Relaxed point defects in FMgSrP (P4/nmm)

Each is one defect in a periodic cell, named by the atoms that it adds and removes. Nearby atoms may have rearranged, and its site needn't be the most stable one. Unless it was free, the lattice is the bulk crystal's, which may come from another functional.

F in place of one Mg atom (F17Mg15P16Sr16, charge -1), loosely relaxed in r2SCAN:
64
Lattice="-8.3705 -8.3705 0 8.3705 -8.3705 0 0 -8.3705 9.0465" pbc="T T T"
F -1.013 -15.713 0.049
F -3.123 -13.649 0.046
F 1.076 -13.628 0.045
F -3.114 -9.427 0.005
F 1.049 -9.399 0.007
F 5.234 -9.398 0.007
F -3.164 -5.258 0.047
F 1.036 -5.278 0.046
F -1.041 -3.149 0.002
F 1.025 -1.054 0.008
F 3.14 -7.388 0.096
F -1.079 -7.341 0.05
Sr -3.154 -11.529 1.349
Sr 1.015 -11.484 1.316
Sr 5.262 -11.482 1.314
Sr 1.077 -15.761 1.402
Sr -3.166 -7.394 1.4
Sr 1.005 -7.345 1.388
Sr 5.276 -7.345 1.389
Sr 1.065 -3.158 1.351
F 3.145 -14.891 2.684
P 3.141 -13.045 2.944
P -5.231 -9.629 2.868
P -5.23 -13.751 3.028
P -1.018 -17.781 3.057
P -1.01 -13.617 3.063
P 3.141 -9.623 3.111
P -1.072 -9.411 3.06
P -1.081 -5.244 3.062
Mg -0.989 -19.874 4.537
Mg 1.238 -17.656 4.511
Mg -3.138 -13.648 4.542
Mg -5.23 -11.572 4.451
Mg -1.103 -11.504 4.538
Mg -3.329 -9.288 4.512
Mg 1.047 -5.278 4.541
Mg -3.085 -17.831 4.559
Mg -1.004 -15.704 4.59
Mg 1.105 -13.611 4.6
Mg 5.174 -13.611 4.6
Mg 0.994 -9.459 4.557
Mg 3.14 -7.407 4.576
Mg -1.087 -7.332 4.589
Mg 3.141 -11.435 4.913
P 1.09 -19.889 6.004
P -3.151 -15.731 6.042
P -3.18 -11.517 6.008
P 1.059 -7.362 6.041
P 1.022 -15.661 6.09
P 5.258 -15.663 6.088
P 0.971 -11.503 6.134
P 5.307 -11.507 6.137
Sr 3.14 -17.746 7.641
Sr -1.04 -22.009 7.716
Sr -1.022 -17.774 7.679
Sr 3.141 -13.736 7.735
Sr -5.229 -13.575 7.694
Sr -1.047 -13.638 7.719
Sr -1.065 -9.404 7.68
Sr -5.231 -17.787 7.782
F -1.047 -19.887 9.043
F 3.139 -19.829 8.989
F -5.231 -15.684 9.042
F 3.139 -11.588 9.006

F in place of one Mg atom (F17Mg15P16Sr16, charge -3), loosely relaxed in r2SCAN:
64
Lattice="-8.3705 -8.3705 0 8.3705 -8.3705 0 0 -8.3705 9.0465" pbc="T T T"
F -1.023 -15.703 0.015
F -3.135 -13.619 0.027
F -1.023 -11.513 0.011
F 5.238 -9.417 0.026
F -1.023 -3.149 0.012
F 1.058 -9.456 0.09
F -1.109 -7.332 0.124
F 3.167 -7.332 0.094
F 1.058 -5.206 0.091
Sr 1.127 -15.701 1.216
Sr -3.126 -11.518 1.384
Sr 1.079 -11.546 1.404
Sr 5.244 -11.517 1.386
Sr -3.191 -7.334 1.438
Sr 1.028 -7.331 1.379
Sr 5.274 -7.334 1.401
Sr 1.076 -3.115 1.407
P 3.231 -13.46 2.879
P -5.137 -9.582 2.879
P -1.099 -17.857 3.023
P -1.089 -13.555 3.033
P -5.23 -13.653 3.05
P -1.032 -9.399 3.095
P 3.137 -9.384 3.052
P -1.03 -5.269 3.099
F 0.999 -15.713 3.525
Mg -1.021 -19.869 4.543
Mg -3.12 -17.805 4.533
Mg 1.298 -17.461 4.474
Mg -0.941 -15.711 4.515
Mg 1.292 -13.946 4.472
Mg 5.112 -13.742 4.544
Mg -3.117 -13.609 4.537
Mg -5.215 -11.505 4.476
Mg -1.017 -11.536 4.544
Mg 3.151 -11.536 4.473
Mg -3.256 -9.298 4.543
Mg -5.213 -15.704 4.559
Mg -7.303 -13.602 4.569
Mg 1.065 -9.432 4.567
Mg -1.032 -7.334 4.622
P 1.094 -19.835 5.999
P -3.121 -15.708 6.02
P 1.094 -11.564 6
P -3.137 -11.502 6.036
P 5.225 -11.538 6.037
P 5.327 -15.705 6.15
P 1.096 -7.332 6.08
P 0.936 -15.705 6.399
Sr -1.074 -21.975 7.685
Sr -5.18 -17.854 7.68
Sr -0.998 -17.754 7.707
Sr 3.126 -17.726 7.685
Sr 3.121 -13.678 7.682
Sr -5.179 -13.553 7.68
Sr -0.997 -13.649 7.708
Sr -1.07 -9.432 7.683
F 1.067 -21.948 8.994
F 3.154 -19.837 9.024
F -3.107 -17.799 9.044
F -5.164 -15.704 8.973
F -3.107 -13.608 9.045
F 3.151 -11.567 9.027
F 1.067 -9.456 8.997

F in place of one Mg atom (F17Mg15P16Sr16, charge -2, atomic moments summing to 0.6 μB), loosely relaxed in r2SCAN:
64
Lattice="-8.3705 -8.3705 0 8.3705 -8.3705 0 0 -8.3705 9.0465" pbc="T T T"
F -3.137 -13.632 0.038
F 1.06 -13.605 0.033
F -1.047 -11.51 0.018
F -3.126 -9.436 0.005
F 1.055 -9.395 0.027
F 5.227 -9.394 0.027
F 1.05 -5.262 0.038
F -3.148 -5.233 0.034
F -1.043 -3.144 0.021
F 1.037 -1.063 0.005
F -1.034 -15.7 0.051
F -1.057 -7.329 0.052
F 3.139 -7.344 0.073
Sr 1.119 -15.733 1.385
Sr -3.162 -11.532 1.373
Sr 1.041 -11.486 1.358
Sr 5.237 -11.482 1.357
Sr -3.208 -7.364 1.38
Sr 1.027 -7.329 1.405
Sr 5.254 -7.329 1.405
Sr 1.072 -3.158 1.372
F 3.144 -15.474 2.597
P -5.23 -9.806 2.906
P 3.14 -13.077 2.967
P -1.015 -17.771 3.07
P -5.231 -13.722 3.065
P -1.004 -13.61 3.073
P -1.076 -9.4 3.069
P 3.141 -9.388 3.086
P -1.085 -5.24 3.07
Mg -1.03 -19.874 4.55
Mg 1.247 -17.681 4.51
Mg 5.075 -13.662 4.549
Mg -3.111 -13.631 4.548
Mg -5.23 -11.621 4.547
Mg -1.061 -11.5 4.549
Mg -3.338 -9.311 4.512
Mg 1.02 -5.262 4.548
Mg -3.093 -17.766 4.556
Mg -5.231 -15.715 4.614
Mg -0.984 -15.692 4.598
Mg 1.205 -13.661 4.55
Mg 1.003 -9.394 4.554
Mg -1.105 -7.321 4.597
Mg 3.139 -11.362 4.719
P 1.055 -19.893 6.046
P -3.146 -11.521 6.046
P -3.128 -15.696 6.068
P 1.025 -15.683 6.103
P 5.259 -15.683 6.103
P 1.019 -11.479 6.089
P 5.259 -11.484 6.089
P 1.037 -7.326 6.068
Sr -1.052 -21.997 7.714
Sr -5.23 -17.824 7.739
Sr -1.022 -17.768 7.7
Sr 3.141 -17.722 7.655
Sr 3.141 -13.701 7.684
Sr -5.229 -13.56 7.714
Sr -1.035 -13.629 7.717
Sr -1.066 -9.4 7.701
F -5.231 -15.7 8.926
F 3.139 -19.807 9.01
F 3.139 -11.593 9

P in place of one F atom (F15Mg16P17Sr16, charge -2), loosely relaxed in r2SCAN:
64
Lattice="-8.3705 -8.3705 0 8.3705 -8.3705 0 0 -8.3705 9.0465" pbc="T T T"
F 0.864 -13.441 0.008
F -1.049 -11.51 0.001
F 3.134 -11.406 0.046
F -2.974 -9.589 0
F 1.064 -9.398 -0.001
F 5.209 -9.4 0.002
F 3.137 -7.325 0.003
F 5.21 -5.252 0.002
F -2.971 -5.065 0.004
F 3.134 -3.246 0.045
F -1.049 -3.14 0.002
F 0.87 -1.215 0
Sr 0.868 -15.694 1.379
Sr -3.133 -11.526 1.37
Sr 1.033 -11.498 1.368
Sr 5.239 -11.495 1.37
Sr -2.978 -7.322 1.373
Sr 1.07 -7.325 1.387
Sr 5.205 -7.325 1.391
Sr 1.033 -3.153 1.368
P -1.057 -17.808 3.03
P -1.057 -13.584 3.03
P -1.039 -9.444 3.024
P -1.038 -5.206 3.027
P -5.235 -13.612 3.051
P 3.141 -13.551 3.078
P -5.23 -9.469 3.08
P 3.136 -9.408 3.051
Mg -3.132 -17.773 4.532
Mg 1.057 -17.796 4.518
Mg -1.044 -15.696 4.497
Mg 3.141 -15.695 4.458
Mg -3.133 -13.617 4.531
Mg 1.058 -13.594 4.517
Mg 5.22 -13.591 4.521
Mg -1.049 -11.514 4.523
Mg 3.139 -11.505 4.55
Mg 7.32 -11.506 4.525
Mg -3.15 -9.429 4.519
Mg 1.033 -9.409 4.531
Mg -1.056 -7.325 4.492
Mg 1.034 -5.24 4.533
Mg -5.237 -15.695 4.584
Mg -5.232 -11.515 4.551
P 1.022 -19.87 6.019
P -3.095 -15.695 5.971
P 1.057 -15.694 5.997
P 5.221 -15.696 5.996
P -3.119 -11.504 6.023
P 1.024 -11.521 6.019
P 5.249 -11.516 6.024
P 0.987 -7.326 5.964
Sr -1.065 -21.965 7.679
Sr -5.232 -17.956 7.671
Sr -1.033 -17.799 7.68
Sr 3.137 -17.764 7.662
Sr -1.032 -13.592 7.68
Sr 3.138 -13.629 7.662
Sr -5.23 -13.435 7.667
Sr -1.065 -9.428 7.679
P -5.244 -15.695 9.045
F -0.942 -15.696 9.005
F 7.21 -15.697 9.002
F 1.064 -13.623 9.045

P in place of one Sr atom (F16Mg16P17Sr15, charge +1), loosely relaxed in r2SCAN:
64
Lattice="-8.3705 -8.3705 0 8.3705 -8.3705 0 0 -8.3705 9.0465" pbc="T T T"
F 3.167 -11.478 0.001
F -3.115 -13.58 0.064
F -3.168 -5.21 0.067
Sr 5.268 -11.45 1.313
Sr -3.18 -11.45 1.311
Sr 1.043 -11.373 1.281
Sr -3.156 -7.386 1.317
Sr 5.246 -7.382 1.316
Sr 1.044 -7.32 1.318
Sr 1.042 -3.096 1.315
P 1.044 -14.634 2.382
P -1.111 -17.872 2.988
P -5.179 -13.647 2.994
P -0.778 -13.636 2.99
P 2.866 -13.633 2.99
P -5.176 -9.502 2.99
P -1.031 -9.471 3.001
P 3.112 -9.471 3.002
P -1.105 -5.28 2.996
Mg 1.041 -17.865 4.361
Mg -1 -15.847 4.48
Mg 3.083 -15.846 4.479
Mg -5.213 -11.55 4.498
Mg 7.297 -11.549 4.497
Mg -3.129 -9.48 4.485
Mg 5.213 -9.478 4.482
Mg 1.041 -9.404 4.51
Mg -1.057 -7.36 4.498
Mg 3.143 -7.359 4.496
Mg 1.043 -5.253 4.493
Mg -3.183 -13.659 4.567
Mg 5.268 -13.656 4.568
Mg -0.978 -11.47 4.563
Mg 3.066 -11.468 4.565
Mg 1.043 -13.617 4.905
P 1.043 -19.894 5.949
P -3.079 -15.727 5.945
P 5.162 -15.727 5.945
P 1.044 -15.797 6.033
P -3.074 -11.588 5.974
P 5.16 -11.582 5.975
P 1.044 -7.336 5.969
P 1.043 -11.49 6.094
Sr -1.042 -17.801 7.644
Sr 3.131 -17.801 7.645
Sr -0.997 -21.987 7.738
Sr -5.279 -13.616 7.743
Sr -5.296 -17.724 7.779
Sr -1.108 -13.61 7.774
Sr 3.195 -13.61 7.776
Sr -0.987 -9.352 7.776
F -5.029 -15.658 8.919
F 7.124 -15.658 8.919
F 1.043 -9.597 8.933
F 1.043 -21.733 8.962
F -1.077 -19.849 9.046
F -3.116 -17.806 8.983
F 5.207 -17.803 8.985
F 1.046 -17.745 8.983
F -1.061 -15.726 9.035
F 3.147 -15.724 9.035
F 1.043 -13.614 9.037
F -1.068 -11.52 9.037
F 3.154 -11.522 9.04

P in place of one Sr atom (F16Mg16P17Sr15, charge -3), loosely relaxed in r2SCAN:
64
Lattice="-8.3705 -8.3705 0 8.3705 -8.3705 0 0 -8.3705 9.0465" pbc="T T T"
F -1.056 -11.491 0.041
F 3.206 -11.5 0.023
F 1.066 -9.454 0.021
F 5.215 -9.509 0.015
F -3.074 -9.418 0.002
F -0.999 -7.36 0.007
F 3.154 -7.358 0.018
F 1.074 -5.292 0.012
F 3.142 -3.204 0.018
F -3.155 -13.604 0.059
Sr 1.05 -11.678 1.381
Sr 5.265 -11.558 1.391
Sr -3.16 -11.484 1.358
Sr 1.077 -7.372 1.401
Sr 5.399 -7.378 1.357
Sr -3.123 -7.322 1.378
Sr 1.034 -3.163 1.38
P -0.087 -14.721 2.125
P -1.147 -18.013 3.017
P 3.291 -13.49 3.027
P -5.175 -9.474 2.964
P -5.254 -13.624 3.063
P -1.295 -13.218 3.128
P -1.014 -9.363 3.081
P 3.156 -9.43 3.058
P -1.013 -5.283 3.073
Mg -0.993 -15.718 4.266
Mg 3.093 -15.676 4.348
Mg 1.022 -13.651 4.282
Mg 1.024 -17.768 4.353
Mg -5.199 -15.719 4.535
Mg -5.231 -11.487 4.504
Mg -3.162 -9.405 4.504
Mg -7.303 -13.613 4.571
Mg -3.198 -13.582 4.615
Mg 5.255 -13.6 4.569
Mg 7.324 -11.568 4.575
Mg 3.182 -11.526 4.57
Mg 5.258 -9.478 4.556
Mg 1.094 -9.415 4.552
Mg -1.041 -7.331 4.589
Mg -1.011 -11.39 4.664
P -3.049 -15.718 5.947
P 1.033 -15.689 5.93
P 1.074 -19.817 5.961
P 5.143 -15.71 5.953
P 1.1 -11.547 6.021
P 1.086 -7.336 6.046
P -3.153 -11.478 6.071
P 5.256 -11.532 6.131
Sr -0.971 -13.684 7.621
Sr -0.998 -17.816 7.671
Sr 3.151 -17.81 7.701
Sr 3.168 -13.652 7.686
Sr -5.148 -13.629 7.727
Sr -1.01 -9.529 7.733
Sr -1 -22.029 7.815
Sr -5.266 -17.774 7.803
F 1.143 -21.597 8.648
F 6.919 -15.815 8.597
F -4.953 -15.686 8.902
F 1.034 -9.675 8.941
F -3.028 -13.626 9.034
F -1.031 -11.639 9.042

P in place of one Sr atom (F16Mg16P17Sr15, charge -5), loosely relaxed in r2SCAN:
64
Lattice="-8.3705 -8.3705 0 8.3705 -8.3705 0 0 -8.3705 9.0465" pbc="T T T"
F -1.036 -11.438 0.001
F -3.073 -5.245 -0.001
F -1.038 -3.214 0.001
F 1.042 -9.437 0.069
F -1.074 -7.325 0.073
F 3.15 -7.325 0.068
F 1.042 -5.217 0.066
Sr -3.145 -11.514 1.349
Sr 1.042 -11.575 1.393
Sr 5.225 -11.506 1.351
Sr -3.21 -7.325 1.398
Sr 1.039 -7.326 1.403
Sr 5.284 -7.325 1.397
Sr 1.041 -3.085 1.393
P 1.053 -15.687 2.54
P -1.293 -18.041 2.975
P -1.297 -13.348 2.979
P 3.391 -13.343 2.98
P -4.985 -9.673 2.978
P -5.275 -13.647 3.08
P -1.009 -9.374 3.078
P 3.098 -9.373 3.079
P -1.008 -5.276 3.079
Mg 1.046 -17.643 4.153
Mg -0.897 -15.694 4.17
Mg 2.993 -15.691 4.176
Mg 1.047 -13.739 4.16
Mg -5.22 -15.696 4.574
Mg -7.327 -13.595 4.574
Mg -3.15 -13.556 4.556
Mg 5.24 -13.553 4.558
Mg -5.193 -11.522 4.554
Mg -1.09 -11.496 4.556
Mg 3.181 -11.494 4.556
Mg 7.284 -11.521 4.554
Mg -3.133 -9.462 4.557
Mg 5.225 -9.461 4.555
Mg 1.044 -9.426 4.572
Mg -1.061 -7.325 4.573
P 1.046 -19.796 5.936
P -3.042 -15.694 5.929
P 5.134 -15.693 5.928
P 1.046 -11.594 5.935
P 1.044 -7.325 6.07
P 1.044 -15.695 6.163
P -3.141 -11.509 6.184
P 5.233 -11.506 6.186
Sr -0.995 -17.733 7.639
Sr 3.078 -17.735 7.635
Sr -0.997 -13.659 7.638
Sr 3.08 -13.658 7.636
Sr -1.055 -21.967 7.771
Sr -5.233 -17.795 7.775
Sr -5.23 -13.597 7.771
Sr -1.054 -9.425 7.773
F 1.043 -21.664 8.814
F -4.92 -15.695 8.81
F 7.005 -15.696 8.815
F 1.042 -9.73 8.819
F 3.121 -19.81 9.044
F -3.072 -17.776 9.044
F 5.156 -17.773 9.042
F 5.157 -13.618 9.043
F 3.121 -11.583 9.044

P in place of one Sr atom (F16Mg16P17Sr15, charge -2, atomic moments summing to 0.5 μB), relaxed in r2SCAN:
64
Lattice="-8.3705 -8.3705 0 8.3705 -8.3705 0 0 -8.3705 9.0465" pbc="T T T"
F -3.156 -13.591 0.027
F -1.057 -11.484 0.024
F 1.069 -9.441 0.017
F -1.025 -7.348 0.021
F 3.168 -7.347 0.02
F 1.071 -5.254 0.021
F -1.05 -3.205 0.003
F 3.147 -3.186 0.003
Sr -3.156 -11.492 1.339
Sr 5.306 -7.364 1.342
Sr 1.078 -11.565 1.352
Sr 5.244 -11.529 1.37
Sr -3.158 -7.326 1.359
Sr 1.069 -7.347 1.367
Sr 1.044 -3.12 1.36
P 0.224 -14.979 2.299
P -1.142 -17.905 3.023
P -5.215 -13.632 3.043
P -1.175 -13.45 3.01
P 3.24 -13.505 3.02
P -5.176 -9.481 2.977
P -1.017 -9.434 3.047
P 3.145 -9.421 3.043
P -1.02 -5.262 3.042
Mg 1.044 -17.75 4.367
Mg 3.096 -15.695 4.356
Mg 1.074 -13.67 4.445
Mg -5.216 -15.718 4.534
Mg -0.982 -15.738 4.471
Mg -7.306 -13.607 4.539
Mg 5.248 -13.603 4.543
Mg -5.219 -11.508 4.5
Mg 3.17 -11.515 4.549
Mg 7.325 -11.537 4.547
Mg -3.146 -9.432 4.499
Mg 1.072 -9.43 4.54
Mg -1.046 -7.343 4.538
Mg -3.165 -13.627 4.59
Mg -1.012 -11.48 4.599
Mg 5.236 -9.454 4.551
P 5.172 -15.717 5.941
P 1.067 -19.832 5.952
P -3.081 -15.718 5.992
P 1.072 -15.715 6.047
P 1.075 -11.563 6.001
P -3.122 -11.527 6.025
P 1.059 -7.336 6.01
P 5.248 -11.528 6.081
Sr -1.023 -21.991 7.734
Sr -1.012 -17.806 7.683
Sr 3.142 -17.788 7.665
Sr -5.223 -13.63 7.747
Sr -1.004 -13.643 7.686
Sr 3.16 -13.637 7.686
Sr -1.019 -9.442 7.735
Sr -5.264 -17.762 7.781
F 6.978 -15.727 8.72
F 1.068 -21.645 8.767
F -4.989 -15.689 8.901
F 1.035 -9.656 8.907
F 3.185 -19.851 9.041
F -3.092 -17.797 9.044
F 5.206 -17.843 9.04
F -3.078 -13.601 9.045

P in place of one Sr atom (F16Mg16P17Sr15, charge -4, atomic moments summing to 0.4 μB), loosely relaxed in r2SCAN:
64
Lattice="-8.3705 -8.3705 0 8.3705 -8.3705 0 0 -8.3705 9.0465" pbc="T T T"
F -1.051 -11.443 0.003
F 3.134 -11.445 0.005
F -3.087 -9.418 0.003
F 1.041 -9.426 0.049
F 5.171 -9.417 0.003
F -3.088 -5.232 0.007
F 1.041 -5.224 0.049
F 5.172 -5.232 0.002
F -1.05 -3.207 0.005
F 3.134 -3.204 0.003
F -1.074 -7.324 0.059
F 3.15 -7.324 0.055
Sr 1.04 -11.553 1.386
Sr -3.142 -11.512 1.36
Sr 5.228 -11.506 1.359
Sr -3.211 -7.326 1.381
Sr 1.038 -7.325 1.387
Sr 5.282 -7.323 1.379
Sr 1.043 -3.098 1.387
P 1.062 -15.693 2.439
P -1.211 -17.999 2.983
P -1.22 -13.383 2.985
P 3.304 -13.384 2.988
P -5.059 -9.644 2.99
P -5.255 -13.642 3.066
P -1.028 -9.38 3.066
P 3.118 -9.38 3.066
P -1.03 -5.267 3.067
Mg -0.895 -15.691 4.178
Mg 2.995 -15.698 4.189
Mg 1.051 -17.672 4.288
Mg 1.044 -13.716 4.289
Mg -3.126 -17.816 4.543
Mg -3.129 -13.571 4.545
Mg 5.217 -13.569 4.546
Mg -3.152 -9.452 4.548
Mg -5.211 -15.696 4.566
Mg -7.327 -13.604 4.556
Mg -5.2 -11.538 4.557
Mg -1.08 -11.486 4.556
Mg 3.168 -11.484 4.555
Mg 7.294 -11.53 4.554
Mg 1.044 -9.415 4.555
Mg -1.071 -7.324 4.564
P -3.033 -15.695 5.925
P 5.123 -15.695 5.923
P 1.045 -19.815 5.952
P 1.044 -11.574 5.952
P 1.043 -7.324 6.049
P 1.045 -15.694 6.141
P -3.14 -11.511 6.148
P 5.231 -11.508 6.14
Sr -1.015 -17.742 7.652
Sr 3.098 -17.747 7.652
Sr -1.017 -13.648 7.653
Sr 3.098 -13.644 7.651
Sr -1.043 -21.97 7.768
Sr -5.243 -17.792 7.769
Sr -5.242 -13.598 7.769
Sr -1.044 -9.421 7.769
F 1.042 -21.673 8.84
F -4.928 -15.695 8.807
F 7.011 -15.695 8.813
F 1.042 -9.719 8.841

P in place of one Mg atom (F16Mg15P17Sr16, charge +1), relaxed in r2SCAN:
64
Lattice="-8.3705 -8.3705 0 8.3705 -8.3705 0 0 -8.3705 9.0465" pbc="T T T"
F 1.058 -13.587 0.014
F -5.231 -11.503 0.013
F -1.045 -11.505 0.011
F 3.139 -11.512 0.022
F -7.315 -9.425 0.011
F -3.144 -9.425 0.012
F -5.231 -7.32 0
F -3.147 -5.217 0.017
F -1.046 -3.136 0.012
Sr 1.035 -15.693 1.333
Sr -3.129 -7.325 1.335
Sr 1.058 -7.321 1.346
Sr 5.225 -7.32 1.343
Sr -3.135 -11.53 1.35
Sr 1.041 -11.481 1.354
Sr 5.239 -11.481 1.352
Sr 1.047 -3.159 1.351
P -1.024 -17.785 3.025
P -5.231 -13.614 3.028
P -1.027 -13.596 3.025
P 3.14 -13.582 3.04
P -5.229 -9.452 3.015
P -1.064 -9.416 3.024
P 3.141 -9.405 3.031
P -1.064 -5.225 3.025
Mg -1.042 -19.874 4.53
Mg -3.124 -17.78 4.522
Mg 1.073 -17.817 4.502
Mg -5.231 -15.692 4.531
Mg -1.019 -15.691 4.481
P 3.137 -15.677 4.511
Mg -3.126 -13.603 4.52
Mg 1.058 -13.56 4.509
Mg 5.221 -13.558 4.509
Mg -5.231 -11.538 4.535
Mg -1.048 -11.503 4.528
Mg 3.141 -11.476 4.544
Mg -3.16 -9.446 4.502
Mg 1.033 -9.41 4.521
Mg -1.071 -7.322 4.48
Mg 1.034 -5.234 4.522
P 1.046 -19.875 6.026
P -3.09 -15.69 6.022
P 1.213 -15.687 5.956
P 5.058 -15.685 5.95
P -3.138 -11.505 6.027
P 1.044 -11.507 6.028
P 5.236 -11.505 6.028
P 0.998 -7.322 6.022
Sr -1.016 -21.941 7.709
Sr -5.229 -17.789 7.705
Sr -1.071 -17.811 7.709
Sr 3.141 -17.81 7.705
Sr -5.23 -13.593 7.702
Sr -1.072 -13.572 7.712
Sr 3.143 -13.578 7.705
Sr -1.016 -9.442 7.707
F 1.038 -17.776 9.028
F 5.247 -17.776 9.027
F -1.03 -15.692 9.017
F 3.14 -15.693 9.03
F 7.314 -15.692 9.009
F 1.039 -13.608 9.027
F 5.247 -13.608 9.027

P in place of one Mg atom (F16Mg15P17Sr16, charge +2, atomic moments summing to 0.4 μB), relaxed in r2SCAN:
64
Lattice="-8.3705 -8.3705 0 8.3705 -8.3705 0 0 -8.3705 9.0465" pbc="T T T"
F 1.061 -13.577 0.02
F -1.046 -11.506 0.005
F -7.31 -9.434 0.021
F -3.15 -9.435 0.022
F -5.231 -7.32 0
F -3.151 -5.206 0.022
F -1.046 -3.135 0.006
F -5.231 -11.484 0.052
F 3.139 -11.528 0.053
Sr 1.014 -15.69 1.306
Sr -3.115 -11.546 1.343
Sr 1.024 -11.465 1.343
Sr 5.255 -11.465 1.343
Sr -3.106 -7.321 1.304
Sr 1.054 -7.321 1.336
Sr 5.228 -7.321 1.334
Sr 1.025 -3.177 1.342
P -1.027 -17.794 3.011
P -5.23 -13.565 3.033
P -1.027 -13.59 3.012
P -1.063 -9.422 3.013
P 3.14 -9.449 3.034
P -1.063 -5.22 3.013
P 3.14 -13.779 3.124
P -5.231 -9.235 3.125
Mg -1.036 -15.692 4.445
Mg -1.053 -7.321 4.446
Mg -1.045 -19.877 4.523
Mg -3.127 -17.788 4.519
Mg 1.022 -17.828 4.518
P 3.139 -15.689 4.515
Mg -3.127 -13.594 4.519
Mg 1.022 -13.554 4.518
Mg 5.258 -13.555 4.519
Mg -1.045 -11.506 4.523
Mg -3.113 -9.456 4.518
Mg 1.036 -9.418 4.52
Mg 3.14 -7.321 4.519
Mg 1.037 -5.224 4.521
Mg -5.231 -11.508 4.575
Mg 3.139 -11.505 4.576
P 1.293 -15.691 5.893
P 4.986 -15.692 5.896
P 1.04 -19.868 6.032
P -3.081 -15.691 6.013
P -3.131 -11.497 6.031
P 1.039 -11.515 6.032
P 5.24 -11.513 6.031
P 0.991 -7.322 6.014
Sr -1.002 -21.933 7.708
Sr -5.229 -17.785 7.71
Sr -1.087 -17.819 7.71
Sr 3.141 -17.821 7.729
Sr -5.229 -13.597 7.708
Sr -1.088 -13.563 7.71
Sr 3.142 -13.562 7.729
Sr -1.002 -9.449 7.708
F 1.029 -17.771 9.018
F 5.255 -17.771 9.018
F -1.017 -15.691 8.985
F 3.14 -15.692 9.035
F 7.302 -15.691 8.981
F 1.029 -13.613 9.017
F 5.255 -13.612 9.018

Sr in place of one F atom (F15Mg16P16Sr17, charge +1), loosely relaxed in r2SCAN:
64
Lattice="-8.3705 -8.3705 0 8.3705 -8.3705 0 0 -8.3705 9.0465" pbc="T T T"
F -0.768 -15.696 0.046
F -1.016 -11.572 0.002
F -3.045 -9.542 0.025
F 1.089 -9.418 0.003
F 3.176 -7.324 0.042
F 1.089 -5.229 0.004
F -3.045 -5.106 0.026
F -1.016 -3.076 0.003
F 3.213 -11.366 0.067
F 3.213 -3.281 0.066
Sr -3.181 -7.323 1.227
Sr 1.082 -11.513 1.341
Sr 1.082 -3.134 1.341
Sr -3.069 -11.591 1.415
Sr 5.301 -11.426 1.415
Sr 1.048 -7.324 1.355
Sr 5.263 -7.324 1.408
Sr 0.916 -15.695 2.068
P -1.097 -9.486 2.937
P -1.098 -5.162 2.936
P -5.205 -13.582 3.014
P 3.06 -13.627 3.048
P -5.311 -9.392 3.048
P 3.166 -9.436 3.013
P -1.073 -17.752 3.122
P -1.072 -13.637 3.121
Mg -1.166 -7.324 4.274
Mg 1.013 -9.466 4.391
Mg 1.012 -5.181 4.392
Mg 5.193 -13.608 4.457
Mg -5.254 -11.484 4.498
Mg -1.058 -11.505 4.514
Mg 3.116 -11.535 4.497
Mg 7.312 -11.513 4.514
Mg -3.178 -9.41 4.457
Mg 3.112 -7.323 4.471
Mg -3.177 -17.779 4.57
Mg 1.036 -17.818 4.643
Mg 3.138 -15.695 4.583
Mg -3.177 -13.608 4.57
Mg 1.036 -13.57 4.643
Mg -1.135 -15.694 4.707
P 0.869 -7.323 5.629
P 1.035 -19.923 6.026
P 5.253 -15.695 5.982
P 5.233 -11.557 5.995
P -3.136 -11.461 5.996
P 1.036 -11.465 6.026
P -3.277 -15.694 6.122
P 1.03 -15.694 6.076
Sr -1.132 -21.903 7.583
Sr -4.95 -18.184 7.625
Sr -4.95 -13.204 7.625
Sr -1.131 -9.488 7.583
Sr -0.983 -17.821 7.748
Sr 3.176 -17.711 7.696
Sr 3.176 -13.678 7.696
Sr -0.983 -13.569 7.748
Sr -6.856 -15.695 8.234
F 1.106 -21.869 8.872
F 1.106 -9.522 8.872
F 5.295 -17.72 9.045
F -1.024 -15.695 9.012
F 5.295 -13.669 9.045

Sr in place of one F atom (F15Mg16P16Sr17, charge +3), relaxed in r2SCAN:
64
Lattice="-8.3705 -8.3705 0 8.3705 -8.3705 0 0 -8.3705 9.0465" pbc="T T T"
F -3.138 -13.599 0
F -1.048 -11.511 0.001
F 1.043 -9.42 0
F 5.231 -9.418 0.001
F -7 -9.09 0
F -3.468 -9.093 0.002
F -0.993 -7.325 0.027
F 3.137 -7.325 0.001
F 7.266 -7.326 0.032
F -1.053 -3.141 0.001
Sr -3.167 -11.509 1.328
Sr 1.07 -11.507 1.331
Sr 5.203 -11.504 1.334
Sr 1.067 -3.145 1.327
Sr 1.118 -7.325 1.364
Sr 5.154 -7.322 1.366
Sr -2.662 -7.321 1.74
Sr 0.557 -15.695 1.751
P 3.139 -13.696 2.942
P -5.233 -9.326 2.94
P -5.234 -13.585 3.023
P 3.138 -9.434 3.025
P -1.102 -17.787 3.066
P -1.105 -13.607 3.065
P -0.995 -9.413 3.059
P -0.992 -5.235 3.06
Mg 3.136 -11.596 4.392
Mg -5.233 -11.426 4.394
Mg 1.029 -17.757 4.52
Mg 3.139 -15.696 4.532
Mg -7.294 -13.586 4.531
Mg -3.174 -13.586 4.53
Mg 1.028 -13.634 4.516
Mg 5.249 -13.636 4.517
Mg -1.047 -11.51 4.519
Mg 7.323 -11.512 4.525
Mg -3.123 -9.385 4.516
Mg 1.075 -9.434 4.529
Mg 5.198 -9.434 4.533
Mg 3.137 -7.324 4.511
Mg -1.133 -15.696 4.654
Mg -0.962 -7.324 4.651
P 1.05 -19.826 5.984
P 1.027 -15.694 6.022
P 5.249 -15.697 6.024
P 1.047 -11.564 5.983
P 5.226 -11.567 5.983
P -3.141 -11.454 5.983
P -3.238 -15.695 6.108
P 1.14 -7.326 6.107
Sr -5.229 -13.119 7.303
Sr 3.138 -9.902 7.301
Sr -1.05 -21.999 7.719
Sr -1.046 -17.764 7.718
Sr 3.137 -17.714 7.682
Sr 3.139 -13.676 7.682
Sr -1.044 -13.628 7.718
Sr -1.052 -9.393 7.719
F 1.372 -22.304 9.044
F 3.138 -19.825 9.02
Sr -5.248 -15.697 9.045
F -3.474 -13.939 9.044
F 1.043 -13.602 9.045
F 3.136 -11.565 9.02
